Relaxed crystal structures

Gd3B2N4 (Immm), relaxed in r2SCAN:
{"group": "Immm", "cell": {"a": 3.421, "b": 6.151, "c": 10.585}, "sites": [["Gd", "2a", 0, 0, 0], ["Gd", "4j", 0.5, 0, 0.2986], ["B", "4h", 0, 0.1431, 0.5], ["N", "8l", 0, 0.2589, 0.3787]]}

ThCr2B6 (Immm), relaxed in r2SCAN:
{"group": "Immm", "cell": {"a": 3.106, "b": 6.553, "c": 8.342}, "sites": [["Th", "2a", 0, 0, 0], ["Cr", "4j", 0.5, 0, 0.3453], ["B", "4h", 0, 0.1404, 0.5], ["B", "8l", 0, 0.236, 0.3035]]}

Cr2Fe3B4 (Immm), relaxed in r2SCAN:
{"group": "Immm", "cell": {"a": 2.92, "b": 7.443, "c": 7.37}, "sites": [["Fe", "2a", 0, 0, 0], ["Cr", "4j", 0.5, 0, 0.2869], ["Fe", "4h", 0, 0.2215, 0.5], ["B", "8l", 0, 0.2024, 0.2077]]}

Mn2Fe3B4 (Immm), relaxed in r2SCAN:
{"group": "Immm", "cell": {"a": 2.938, "b": 7.48, "c": 7.344}, "sites": [["Fe", "2a", 0, 0, 0], ["Mn", "4j", 0.5, 0, 0.2894], ["Fe", "4h", 0, 0.225, 0.5], ["B", "8l", 0, 0.2035, 0.2073]]}

Co2Ni3B4 (Immm), relaxed in r2SCAN:
{"group": "Immm", "cell": {"a": 2.955, "b": 7.053, "c": 7.14}, "sites": [["Ni", "2a", 0, 0, 0], ["Co", "4j", 0.5, 0, 0.2856], ["Ni", "4h", 0, 0.2126, 0.5], ["B", "8l", 0, 0.2015, 0.2049]]}

Co2Ni2BeB4 (Immm), relaxed in r2SCAN:
{"group": "Immm", "cell": {"a": 2.937, "b": 6.992, "c": 7.127}, "sites": [["Be", "2a", 0, 0, 0], ["Co", "4j", 0.5, 0, 0.2563], ["Ni", "4h", 0, 0.2318, 0.5], ["B", "8l", 0, 0.2052, 0.2057]]}

Fe2Co2BeB4 (Immm), relaxed in r2SCAN:
{"group": "Immm", "cell": {"a": 2.909, "b": 6.88, "c": 7.335}, "sites": [["Be", "2a", 0, 0, 0], ["Co", "4j", 0.5, 0, 0.2437], ["Fe", "4h", 0, 0.2084, 0.5], ["B", "8l", 0, 0.2093, 0.2]]}

Mn2Fe2BeB4 (Immm), relaxed in r2SCAN:
{"group": "Immm", "cell": {"a": 2.956, "b": 7.381, "c": 7.093}, "sites": [["Be", "2a", 0, 0, 0], ["Mn", "4j", 0.5, 0, 0.2889], ["Fe", "4h", 0, 0.2403, 0.5], ["B", "8l", 0, 0.2031, 0.2081]]}

Fe3Ni2B4 (Immm), relaxed in r2SCAN:
{"group": "Immm", "cell": {"a": 2.979, "b": 7.074, "c": 7.455}, "sites": [["Fe", "2a", 0, 0, 0], ["Ni", "4j", 0.5, 0, 0.2807], ["Fe", "4h", 0, 0.2181, 0.5], ["B", "8l", 0, 0.2045, 0.2072]]}

PuCr2B6 (Immm), relaxed in r2SCAN:
{"group": "Immm", "cell": {"a": 3.045, "b": 6.433, "c": 8.324}, "sites": [["Pu", "2a", 0, 0, 0], ["Cr", "4j", 0.5, 0, 0.3455], ["B", "4h", 0, 0.1433, 0.5], ["B", "8l", 0, 0.2386, 0.3037]]}
